Relaxed structures: Cmcm CsCuO(010) on F-43m YNiSb(110)

4 cells of CsCuO(010) on 4 of YNiSb(110), with [101] along [1-1-2]; the film is strained by +0.2% and −4.8% in the plane and +3.4% along its normal. The learned potential PET-MAD placed the film on the substrate, for up to three pairs of terminations. DFT then relaxed up to 6 Å on each side of the interface, with the rest of the substrate held and the rest of the film rigid, and the same atoms of each slab alone.

The interface (40 Cs, 40 Cu, 40 Ni, 40 O, 40 Sb and 40 Y atoms), relaxed in r2SCAN+rVV10:
240
Lattice="4.4633 6.312 0 -13.3898 6.312 0 0 0 61.44" pbc="T T F"
Y -6.698 3.201 6.629
Y -2.234 3.201 6.629
Y 2.229 3.201 6.629
Sb -11.158 6.377 6.568
Sb -6.695 6.377 6.568
Sb -2.231 6.377 6.568
Sb 2.232 6.377 6.568
Y -6.698 9.513 6.629
Ni -0.003 1.512 6.82
Ni -8.93 7.824 6.82
Ni -4.467 7.824 6.82
Ni -0.003 7.824 6.82
Sb -4.465 3.168 8.855
Sb -0.002 3.168 8.855
Ni -6.695 4.711 8.871
Ni -2.232 4.711 8.871
Ni 2.231 4.711 8.871
Y -8.926 6.306 8.878
Y -4.463 6.306 8.878
Y 0 6.306 8.878
Sb -8.929 9.48 8.855
Sb -4.466 9.48 8.855
Ni -6.695 11.023 8.871
Y -8.926 12.618 8.878
Ni 0 1.578 11.104
Y -6.695 3.156 11.104
Y -2.232 3.156 11.104
Y 2.232 3.156 11.104
Sb -11.158 6.312 11.104
Sb -6.695 6.312 11.104
Sb -2.232 6.312 11.104
Sb 2.232 6.312 11.104
Ni -8.927 7.89 11.104
Ni -4.463 7.89 11.104
Ni 0 7.89 11.104
Y -6.695 9.468 11.104
Y 0 0 13.336
Sb -4.463 3.156 13.336
Sb 0 3.156 13.336
Ni -6.695 4.734 13.336
Ni -2.232 4.734 13.336
Ni 2.232 4.734 13.336
Y -8.927 6.312 13.336
Y -4.463 6.312 13.336
Y 0 6.312 13.336
Sb -8.927 9.468 13.336
Sb -4.463 9.468 13.336
Ni -6.695 11.046 13.336
Ni 0 1.578 15.567
Y -6.695 3.156 15.567
Y -2.232 3.156 15.567
Y 2.232 3.156 15.567
Sb -11.158 6.312 15.567
Sb -6.695 6.312 15.567
Sb -2.232 6.312 15.567
Sb 2.232 6.312 15.567
Ni -8.927 7.89 15.567
Ni -4.463 7.89 15.567
Ni 0 7.89 15.567
Y -6.695 9.468 15.567
Y 0 0 17.799
Sb -4.463 3.156 17.799
Sb 0 3.156 17.799
Ni -6.695 4.734 17.799
Ni -2.232 4.734 17.799
Ni 2.232 4.734 17.799
Y -8.927 6.312 17.799
Y -4.463 6.312 17.799
Y 0 6.312 17.799
Sb -8.927 9.468 17.799
Sb -4.463 9.468 17.799
Ni -6.695 11.046 17.799
Ni 0 1.578 20.031
Y -6.695 3.156 20.031
Y -2.232 3.156 20.031
Y 2.232 3.156 20.031
Sb -11.158 6.312 20.031
Sb -6.695 6.312 20.031
Sb -2.232 6.312 20.031
Sb 2.232 6.312 20.031
Ni -8.927 7.89 20.031
Ni -4.463 7.89 20.031
Ni 0 7.89 20.031
Y -6.695 9.468 20.031
Sb -0.015 3.151 22.245
Ni -6.67 4.735 22.248
Ni 2.215 4.752 22.233
Sb -8.923 9.464 22.225
Sb -4.445 9.451 22.248
Ni -6.685 11.067 22.228
Sb -4.461 3.137 22.263
Ni -2.234 4.725 22.255
Y -8.893 6.294 22.253
Y -4.43 6.302 22.294
Y -0.031 6.308 22.3
Y 4.437 6.303 22.257
Ni 0.005 1.54 24.44
Sb -11.147 6.353 24.433
Ni -8.905 7.837 24.443
Y -6.681 9.443 24.413
Y -11.139 9.482 24.428
Y -2.254 3.167 24.506
Sb -6.618 6.319 24.536
Ni -4.453 7.826 24.519
Ni -0.016 7.829 24.542
Y -2.22 9.444 24.478
Sb 2.15 6.355 24.55
Sb -2.238 6.336 24.656
Ni -6.679 11.051 26.423
Ni -6.714 4.674 26.525
Ni 2.254 4.692 26.498
Y 0.007 0.047 26.594
Ni -2.265 4.641 26.591
Y -8.887 6.362 26.619
Sb 0.063 3.168 26.651
Sb -8.889 9.509 26.666
Sb -4.492 9.533 26.66
Sb -4.505 3.153 26.779
Y -4.534 6.273 27.131
Y -0.053 6.274 27.179
O -0.079 6.157 29.337
O -4.695 6.276 29.273
Cs -6.627 10.704 29.51
Cs -1.871 2.632 29.567
Cs -10.806 9.959 29.759
Cs -2.987 8.951 29.903
Cu -4.622 4.564 29.995
Cu -0.161 7.789 30.171
O 0.603 1.883 30.789
Cu -5.457 6.625 30.924
O -4.667 3.067 31.026
Cu -0.249 5.519 31.073
O -8.436 9.264 31.242
Cu 0.171 3.229 31.914
Cu -7.158 8.182 31.876
Cu -12.618 6.948 32.014
Cu -8.096 10.705 32.241
O -6.088 6.924 32.614
O -0.327 4.771 32.746
Cs -3.003 3.666 33.27
O -7.87 12.102 33.383
Cs -9.581 6.794 33.515
Cs 2.539 5.167 33.647
Cs -3.884 8.208 33.647
Cs 0.485 1.929 35.012
Cs -6.21 5.085 35.012
Cs -0.631 6.663 35.012
Cs -7.326 9.819 35.012
O -2.309 1.146 35.607
O -9.004 4.302 35.607
O -3.425 5.88 35.607
O -10.12 9.036 35.607
Cu -2.584 2.328 36.963
Cu -3.146 4.696 36.96
Cu -9.279 5.484 36.963
Cu 2.433 6.274 36.96
Cu -3.7 7.062 36.963
Cu -9.841 7.852 36.96
Cu -4.262 9.43 36.96
Cu -10.395 10.218 36.963
O -2.867 3.513 38.315
O 2.712 5.091 38.315
O -9.562 6.669 38.315
O -3.983 8.247 38.315
Cs -5.653 2.722 38.909
Cs -0.073 4.3 38.909
Cs -12.347 5.878 38.909
Cs -6.768 7.456 38.909
Cs -2.305 1.14 40.294
Cs -9 4.296 40.294
Cs -3.421 5.874 40.294
Cs -10.116 9.03 40.294
O 0.481 1.935 40.889
O -6.214 5.091 40.889
O -0.635 6.669 40.889
O -7.33 9.825 40.889
Cu 0.205 3.117 42.245
Cu -5.936 3.907 42.242
Cu -0.356 5.485 42.242
Cu -6.489 6.273 42.245
Cu -12.63 7.063 42.242
Cu -0.91 7.851 42.245
Cu -7.051 8.641 42.242
Cu -7.605 11.007 42.245
O -5.657 2.724 43.596
O -0.078 4.302 43.596
O -12.352 5.88 43.596
O -6.772 7.458 43.596
Cs -2.863 3.511 44.19
Cs 2.716 5.089 44.19
Cs -9.558 6.667 44.19
Cs -3.979 8.245 44.19
Cs 0.485 1.929 45.575
Cs -6.21 5.085 45.575
Cs -0.631 6.663 45.575
Cs -7.326 9.819 45.575
O -2.309 1.146 46.17
O -9.004 4.302 46.17
O -3.425 5.88 46.17
O -10.12 9.036 46.17
Cu -2.584 2.328 47.526
Cu -3.146 4.696 47.524
Cu -9.279 5.484 47.526
Cu 2.433 6.274 47.524
Cu -3.7 7.062 47.526
Cu -9.841 7.852 47.524
Cu -4.262 9.43 47.524
Cu -10.395 10.218 47.526
O -2.867 3.513 48.878
O 2.712 5.091 48.878
O -9.562 6.669 48.878
O -3.983 8.247 48.878
Cs -5.653 2.722 49.472
Cs -0.073 4.3 49.472
Cs -12.347 5.878 49.472
Cs -6.768 7.456 49.472
Cs -2.308 1.137 50.8
Cs -9.002 4.293 50.8
Cs -3.424 5.871 50.8
Cs -10.118 9.027 50.8
O 0.473 1.935 51.462
O -6.222 5.091 51.462
O -0.643 6.669 51.462
O -7.338 9.825 51.462
Cu 0.209 3.118 52.818
Cu -5.937 3.916 52.82
Cu -0.358 5.494 52.82
Cu -6.486 6.274 52.818
Cu -12.632 7.072 52.82
Cu -0.907 7.852 52.818
Cu -7.053 8.65 52.82
Cu -7.602 11.008 52.818
O -5.644 2.729 54.14
O -0.065 4.307 54.14
O -12.339 5.885 54.14
O -6.76 7.463 54.14
Cs -2.861 3.514 54.842
Cs 2.718 5.092 54.842
Cs -9.556 6.67 54.842
Cs -3.977 8.248 54.842

The strained slab of Cmcm CsCuO(010) alone (40 Cs, 40 Cu and 40 O atoms), relaxed in r2SCAN+rVV10:
120
Lattice="4.4633 6.312 0 -13.3898 6.312 0 0 0 38.4" pbc="T T F"
Cs -2.229 1.058 6.756
Cs -8.983 4.314 6.813
Cs -3.396 5.961 6.848
Cs -10.129 9.159 6.778
O 0.533 1.896 7.322
O -6.173 5.056 7.329
O -0.541 6.638 7.321
O -7.316 9.786 7.326
Cu -5.889 3.863 8.647
Cu -0.288 5.442 8.645
Cu -12.571 7.023 8.649
Cu -0.839 7.82 8.649
Cu -7.025 8.598 8.649
Cu 0.235 3.078 8.651
Cu -6.457 6.24 8.658
Cu -7.582 10.974 8.656
O -5.611 2.682 10
O -0.04 4.26 10.002
O -12.306 5.846 10.008
O -6.729 7.426 10.006
Cs -2.823 3.469 10.664
Cs 2.755 5.056 10.666
Cs -9.516 6.64 10.667
Cs -3.936 8.211 10.665
Cs 0.527 1.895 12
Cs -6.167 5.051 12
Cs -0.588 6.629 12
Cs -7.283 9.785 12
O -2.266 1.112 12.595
O -8.961 4.268 12.595
O -3.382 5.846 12.595
O -10.077 9.002 12.595
Cu -3.103 4.662 13.948
Cu 2.476 6.24 13.948
Cu -9.798 7.818 13.948
Cu -4.219 9.396 13.948
Cu -2.541 2.295 13.95
Cu -9.236 5.45 13.95
Cu -3.657 7.029 13.95
Cu -10.352 10.184 13.95
O -2.824 3.479 15.302
O 2.755 5.057 15.302
O -9.519 6.635 15.302
O -3.94 8.213 15.302
Cs -5.61 2.689 15.896
Cs -0.031 4.267 15.896
Cs -12.305 5.845 15.896
Cs -6.726 7.423 15.896
Cs -2.262 1.106 17.282
Cs -8.957 4.262 17.282
Cs -3.378 5.84 17.282
Cs -10.073 8.996 17.282
O 0.524 1.901 17.876
O -6.171 5.057 17.876
O -0.592 6.635 17.876
O -7.287 9.791 17.876
Cu 0.248 3.084 19.232
Cu -5.893 3.873 19.23
Cu -0.314 5.451 19.23
Cu -6.447 6.239 19.232
Cu -12.588 7.029 19.23
Cu -0.868 7.817 19.232
Cu -7.008 8.607 19.23
Cu -7.562 10.973 19.232
O -5.614 2.69 20.584
O -0.035 4.268 20.584
O -12.309 5.846 20.584
O -6.73 7.424 20.584
Cs -2.82 3.478 21.178
Cs 2.759 5.056 21.178
Cs -9.515 6.633 21.178
Cs -3.936 8.211 21.178
Cs 0.527 1.895 22.563
Cs -6.167 5.051 22.563
Cs -0.588 6.629 22.563
Cs -7.283 9.785 22.563
O -2.266 1.112 23.158
O -8.961 4.268 23.158
O -3.382 5.846 23.158
O -10.077 9.002 23.158
Cu -2.541 2.295 24.514
Cu -3.103 4.662 24.511
Cu -9.236 5.45 24.514
Cu 2.476 6.24 24.511
Cu -3.657 7.029 24.514
Cu -9.798 7.818 24.511
Cu -4.219 9.396 24.511
Cu -10.352 10.184 24.514
O -2.824 3.479 25.866
O 2.755 5.057 25.866
O -9.519 6.635 25.866
O -3.94 8.213 25.866
Cs -5.61 2.689 26.459
Cs -0.031 4.267 26.459
Cs -12.305 5.845 26.459
Cs -6.726 7.423 26.459
Cs -2.265 1.103 27.787
Cs -8.96 4.259 27.787
Cs -3.381 5.837 27.787
Cs -10.076 8.993 27.787
O 0.516 1.901 28.45
O -6.179 5.058 28.45
O -0.6 6.636 28.45
O -7.295 9.791 28.45
Cu 0.251 3.084 29.805
Cu -5.894 3.882 29.807
Cu -0.315 5.46 29.807
Cu -6.443 6.24 29.805
Cu -12.589 7.038 29.807
Cu -0.864 7.818 29.805
Cu -7.01 8.616 29.807
Cu -7.559 10.974 29.805
O -5.601 2.695 31.128
O -0.022 4.273 31.128
O -12.296 5.851 31.128
O -6.717 7.429 31.128
Cs -2.818 3.48 31.829
Cs 2.761 5.058 31.829
Cs -9.513 6.636 31.829
Cs -3.934 8.214 31.829
